Relaxed structures: Fdd2 Sr3P4(010) on R-3c Ba3W2O9(11-23)

3 cells of Sr3P4(010) on 1 of Ba3W2O9(11-23), with [101] along [01-1-1]; the film is strained by −0.1% and −4.1% in the plane and +1.6% along its normal. The learned potential PET-MAD placed the film on the substrate, for up to three pairs of terminations. DFT then relaxed up to 6 Å on each side of the interface, with the rest of the substrate held and the rest of the film rigid, and the same atoms of each slab alone.

The interface (36 Ba, 108 O, 72 P, 54 Sr and 24 W atoms), relaxed in r2SCAN+rVV10:
294
Lattice="7.4355 0 0 -0.5753 16.0933 0 0 0 61.44" pbc="T T F"
O 3.877 14.626 6.791
O 1.088 14.012 7.662
W 2.544 15.011 7.892
O 2.795 0.661 8.008
O 3.672 3.433 8.071
O 4.86 6.156 8.266
Ba 5.936 13.717 8.331
O -0.318 11.528 8.491
O 4.727 10.418 8.888
W 4.267 4.713 9.144
Ba 1.237 2.838 9.201
O 0.395 9.067 9.217
O 7.195 0.211 9.273
O 2.369 5.433 9.375
Ba 3.358 8.235 9.455
O 3.258 14.51 9.465
W 6.401 10.197 9.61
O 5.875 3.955 9.659
Ba 1.838 12.053 9.823
Ba 4.689 1.318 9.959
Ba 7 6.663 9.995
O 5.688 8.723 10.671
O 3.372 3.56 10.794
O 0.39 14.213 10.798
O 2.017 0.727 10.909
O 4.351 5.903 10.922
W -0.159 15.944 10.923
O 6.909 11.175 11.065
O 0.88 4.427 11.431
W 2.47 5.317 11.441
O 1.944 7.062 11.511
O 2.905 9.931 11.537
O 6.988 1.618 11.607
O 4.106 12.485 11.615
O 5.44 15.367 11.577
Ba 5.589 3.981 12.564
O 4.508 1.24 12.659
O 6.708 6.639 12.746
Ba 0.4 9.363 12.726
W 3.611 11.142 12.703
Ba 2.697 14.683 12.726
O 1.713 11.994 12.812
O 0.011 15.846 13.024
O 3.057 5.018 13.131
Ba 6.447 13.122 13.058
W 6.114 0.565 13.18
Ba 1.824 2.372 13.207
O 5.177 10.406 13.23
Ba 4.181 7.733 13.252
O 6.742 1.835 14.306
O 2.722 10.131 14.295
O 3.723 12.479 14.295
O 5.044 15.319 14.296
O 0.4 4.629 14.405
W -0.087 6.376 14.419
O 1.504 7.246 14.396
O 0.222 11.036 14.903
W 1.813 11.905 14.879
O 1.326 13.652 14.894
O 2.994 0.354 14.993
O 4.117 2.962 15.002
O 5.439 5.803 15.004
O 6.44 8.151 15.004
O 3.939 7.838 16.048
Ba 4.986 10.553 16.046
W 3.63 1.622 16.122
Ba 2.722 5.148 16.079
O 6.137 13.223 16.147
Ba -0.118 15.929 16.079
O 1.721 2.436 16.21
O 0.005 6.337 16.495
Ba 6.439 3.625 16.625
W 5.531 7.151 16.582
Ba 1.269 8.937 16.625
O 2.449 11.643 16.557
O 5.222 0.935 16.656
Ba 3.6 14.313 16.658
O 2.722 0.622 17.701
O 3.723 2.97 17.701
O 5.044 5.811 17.703
O 6.167 8.419 17.712
O -0.176 11.214 17.811
W 6.773 12.961 17.825
O 0.929 13.831 17.802
O 0.222 1.527 18.309
W 1.813 2.397 18.285
O 1.326 4.144 18.3
O 2.419 6.938 18.399
O 3.542 9.547 18.408
O 4.863 12.387 18.41
O 5.864 14.736 18.41
Ba 4.986 1.044 19.452
Ba -0.118 6.42 19.485
W 3.055 8.206 19.528
Ba 2.147 11.733 19.485
O 3.364 14.422 19.454
O 6.137 3.715 19.553
O 1.145 9.021 19.616
O 6.865 12.921 19.901
O 2.449 2.134 19.963
Ba 5.864 10.209 20.031
W 4.956 13.736 19.988
Ba 0.693 15.522 20.031
Ba 3.6 4.805 20.064
O 4.647 7.519 20.062
O 2.147 7.206 21.107
O 3.148 9.555 21.107
O 4.469 12.395 21.108
O 5.592 15.004 21.118
O 7.26 1.705 21.217
W 6.773 3.452 21.231
O 0.929 4.322 21.208
O 7.082 8.111 21.715
W 1.238 8.981 21.691
O 0.751 10.728 21.706
O 3.542 0.038 21.814
O 4.863 2.879 21.816
O 5.864 5.227 21.816
O 1.844 13.523 21.805
Ba 2.173 2.247 22.859
O 3.439 4.898 22.905
Ba 4.413 7.588 22.867
Ba 6.749 12.995 22.887
W 2.468 14.8 22.934
O 5.552 10.376 22.971
O 0.558 15.646 23.059
O 6.876 3.398 23.276
Ba 5.894 0.722 23.401
Ba 0.72 5.966 23.409
O 1.876 8.713 23.366
O 4.064 14.119 23.436
W 5.025 4.207 23.464
Ba 3.004 11.386 23.483
O 3.143 0.072 24.511
O 5.661 5.511 24.521
O 1.569 13.812 24.516
O 4.537 2.866 24.584
O 6.684 8.332 24.592
O 0.27 10.937 24.648
W 6.115 10.05 24.657
O 1.859 4.044 25.066
O 4.25 9.464 25.136
O 6.496 14.724 25.145
W 0.651 15.586 25.132
O 0.716 1.23 25.245
O 5.207 11.812 25.349
O 2.962 6.643 25.455
Ba 1.579 8.734 26.111
Ba 3.865 14.131 26.164
O 2.699 11.43 26.312
W 2.217 5.177 26.401
O 0.684 6.184 26.613
Ba 3.08 1.911 26.679
Ba 5.345 7.13 26.685
O 6.209 9.97 26.782
Ba 0.057 12.574 26.811
O 1.343 15.328 26.787
W 4.279 10.711 26.881
O 5.363 0.725 26.966
Ba 6.755 3.152 27.208
O 3.946 4.911 27.181
O 3.728 9.246 27.738
O 1.672 3.977 27.765
O 6.344 14.776 28.094
O 4.74 11.855 28.203
W 5.172 16.021 28.602
O 3.712 14.87 28.672
O 7.017 1.278 29.05
Sr 1.015 15.556 29.461
Sr 3.511 4.756 29.646
Sr 6.018 10.114 29.673
P 3.784 1.683 29.797
P 5.897 7.051 29.819
P 0.729 12.409 29.803
Sr 3.638 12.95 30.424
P 3.298 9.888 31.147
P 0.974 4.544 31.23
P 6.329 5.378 31.191
P 1.246 10.751 31.178
P 5.502 15.287 31.197
Sr 6.312 2.288 31.296
P 4.011 0.107 31.378
Sr 1.003 7.687 31.394
P 4.893 10.817 32.412
P -0.213 16.044 32.351
P 2.596 5.415 32.517
Sr 4.789 7.694 32.641
Sr -0.27 13.019 32.614
Sr 2.542 2.372 32.685
Sr -0.044 5.035 34.148
Sr 2.322 10.467 34.082
Sr 4.54 15.716 34.151
P 5.185 2.766 34.267
P 0.019 8.139 34.257
P 2.314 13.51 34.262
P 3.607 1.91 35.574
P 1.539 2.782 35.61
Sr 3.697 5.027 35.586
P 5.894 7.274 35.574
P 3.825 8.146 35.61
Sr 5.984 10.391 35.586
P 0.745 12.639 35.574
P 6.112 13.511 35.61
Sr 0.835 15.756 35.586
P 1.064 4.507 36.932
P 3.351 9.871 36.932
P 5.637 15.235 36.932
Sr 6.313 2.332 37.053
Sr 1.165 7.696 37.053
Sr 3.451 13.061 37.053
Sr 2.598 2.327 38.532
Sr 4.885 7.691 38.532
Sr -0.264 13.056 38.532
P 4.777 4.503 38.654
P 7.064 9.867 38.654
P 1.915 15.232 38.654
P 7.329 1.907 40.012
P 5.26 2.777 39.975
Sr -0.024 5.026 39.998
P 2.18 7.272 40.012
P 0.112 8.142 39.975
Sr 2.263 10.39 39.998
P 4.467 12.636 40.012
P 2.398 13.506 39.975
Sr 4.55 15.755 39.998
P 1.445 2.78 41.341
P 3.732 8.145 41.341
P 6.018 13.509 41.341
Sr 3.684 5.046 41.46
Sr 5.97 10.41 41.46
Sr 0.822 15.775 41.46
Sr 6.257 2.366 42.94
Sr 1.109 7.731 42.94
Sr 3.395 13.095 42.94
P 4.015 0.097 43.057
P 6.302 5.461 43.057
P 1.153 10.826 43.057
P 0.395 0.1 44.424
Sr 2.554 2.345 44.401
P 4.751 4.592 44.389
P 2.682 5.464 44.424
Sr 4.841 7.709 44.401
P 7.037 9.957 44.389
P 4.969 10.828 44.424
Sr -0.308 13.073 44.401
P 1.889 15.321 44.389
P 7.356 1.824 45.746
P 2.207 7.189 45.746
P 4.494 12.553 45.746
Sr 0.021 5.014 45.867
Sr 2.308 10.379 45.867
Sr 4.595 15.743 45.867
Sr 3.741 5.009 47.346
Sr 6.028 10.374 47.346
Sr 0.879 15.738 47.346
P 3.634 1.821 47.468
P 5.921 7.185 47.468
P 0.772 12.55 47.468
P 4.117 0.095 48.79
Sr 6.268 2.344 48.812
P 1.037 4.59 48.826
P 6.404 5.46 48.79
Sr 1.119 7.708 48.812
P 3.324 9.954 48.826
P 1.255 10.824 48.79
Sr 3.406 13.073 48.812
P 5.611 15.319 48.826
P 0.313 0.091 50.141
P 2.6 5.456 50.141
P 4.887 10.82 50.141
Sr 2.554 2.358 50.288
Sr 4.841 7.722 50.288
Sr -0.308 13.087 50.288
Sr -0.069 5.015 51.755
Sr 2.218 10.379 51.755
Sr 4.504 15.744 51.755
P 5.186 2.736 51.898
P 0.038 8.1 51.898
P 2.324 13.464 51.898
Sr 3.615 5.049 53.02
Sr 5.901 10.414 53.02
Sr 0.753 15.778 53.02
P 1.58 2.798 53.234
P 3.867 8.162 53.234
P 6.153 13.527 53.234
P 3.632 1.914 53.317
P 5.919 7.279 53.317
P 0.77 12.643 53.317
Sr 6.4 2.18 54.615
P 1.046 4.471 54.581
Sr 1.252 7.544 54.615
P 3.333 9.835 54.581
Sr 3.538 12.909 54.615
P 5.62 15.2 54.581

The strained slab of Fdd2 Sr3P4(010) alone (72 P and 54 Sr atoms), relaxed in r2SCAN+rVV10:
126
Lattice="7.4355 0 0 -0.5753 16.0933 0 0 0 38.4" pbc="T T F"
P 3.576 1.815 6.826
Sr 3.755 4.891 6.753
P 5.863 7.179 6.826
Sr 6.042 10.256 6.753
P 0.714 12.544 6.826
Sr 0.893 15.62 6.754
P 0.986 4.602 8.097
P 3.273 9.967 8.097
P 5.559 15.331 8.097
P 4.082 0.142 8.192
P 6.369 5.507 8.192
P 1.22 10.871 8.192
Sr 6.14 2.385 8.359
Sr 0.992 7.749 8.359
Sr 3.279 13.114 8.359
P 0.283 0.077 9.477
P 2.57 5.441 9.477
P 4.857 10.806 9.477
Sr 2.476 2.364 9.646
Sr 4.763 7.728 9.646
Sr -0.386 13.092 9.646
Sr -0.05 5.079 11.112
Sr 2.237 10.443 11.112
Sr 4.524 15.808 11.112
P 5.13 2.814 11.269
P -0.019 8.178 11.269
P 2.268 13.543 11.27
P 3.559 1.942 12.575
P 1.49 2.814 12.611
Sr 3.649 5.059 12.587
P 5.845 7.306 12.575
P 3.777 8.178 12.611
Sr 5.936 10.423 12.587
P 0.697 12.671 12.575
P 6.063 13.543 12.611
Sr 0.787 15.788 12.587
P 1.015 4.539 13.932
P 3.302 9.903 13.932
P 5.589 15.267 13.932
Sr 6.265 2.364 14.053
Sr 1.116 7.728 14.053
Sr 3.403 13.093 14.053
Sr 2.549 2.359 15.533
Sr 4.836 7.723 15.533
Sr -0.313 13.088 15.533
P 4.729 4.535 15.655
P 7.015 9.899 15.655
P 1.867 15.264 15.655
P 7.281 1.94 17.013
P 5.212 2.809 16.976
Sr -0.073 5.058 16.999
P 2.132 7.304 17.013
P 0.063 8.174 16.976
Sr 2.214 10.422 16.999
P 4.419 12.668 17.013
P 2.35 13.538 16.976
Sr 4.501 15.787 16.999
P 1.396 2.812 18.342
P 3.683 8.177 18.342
P 5.97 13.541 18.342
Sr 3.635 5.078 18.461
Sr 5.922 10.442 18.461
Sr 0.773 15.807 18.461
Sr 6.209 2.398 19.941
Sr 1.06 7.763 19.941
Sr 3.347 13.127 19.941
P 3.966 0.129 20.058
P 6.253 5.493 20.058
P 1.104 10.858 20.058
P 0.347 0.132 21.425
Sr 2.505 2.377 21.402
P 4.702 4.624 21.39
P 2.633 5.496 21.425
Sr 4.792 7.741 21.402
P 6.989 9.989 21.39
P 4.92 10.861 21.425
Sr -0.357 13.105 21.402
P 1.84 15.353 21.39
P 7.307 1.856 22.747
P 2.159 7.221 22.747
P 4.445 12.585 22.747
Sr -0.027 5.046 22.868
Sr 2.26 10.411 22.868
Sr 4.546 15.775 22.868
Sr 3.693 5.041 24.347
Sr 5.979 10.406 24.347
Sr 0.831 15.77 24.347
P 3.585 1.853 24.469
P 5.872 7.217 24.469
P 0.723 12.582 24.469
P 4.068 0.127 25.791
Sr 6.22 2.376 25.813
P 0.989 4.622 25.827
P 6.355 5.492 25.791
Sr 1.071 7.74 25.813
P 3.275 9.986 25.827
P 1.206 10.856 25.791
Sr 3.358 13.105 25.813
P 5.562 15.351 25.827
P 0.265 0.123 27.142
P 2.551 5.488 27.142
P 4.838 10.852 27.142
Sr 2.506 2.39 27.289
Sr 4.793 7.754 27.289
Sr -0.356 13.119 27.289
Sr -0.118 5.047 28.756
Sr 2.169 10.411 28.756
Sr 4.456 15.776 28.756
P 5.138 2.768 28.899
P -0.011 8.132 28.899
P 2.276 13.496 28.899
Sr 3.566 5.081 30.02
Sr 5.853 10.446 30.02
Sr 0.704 15.81 30.02
P 1.531 2.83 30.235
P 3.818 8.194 30.235
P 6.105 13.559 30.235
P 3.584 1.946 30.318
P 5.87 7.311 30.318
P 0.722 12.675 30.318
Sr 6.352 2.212 31.616
P 0.998 4.503 31.582
Sr 1.203 7.576 31.616
P 3.284 9.867 31.582
Sr 3.49 12.941 31.616
P 5.571 15.232 31.582
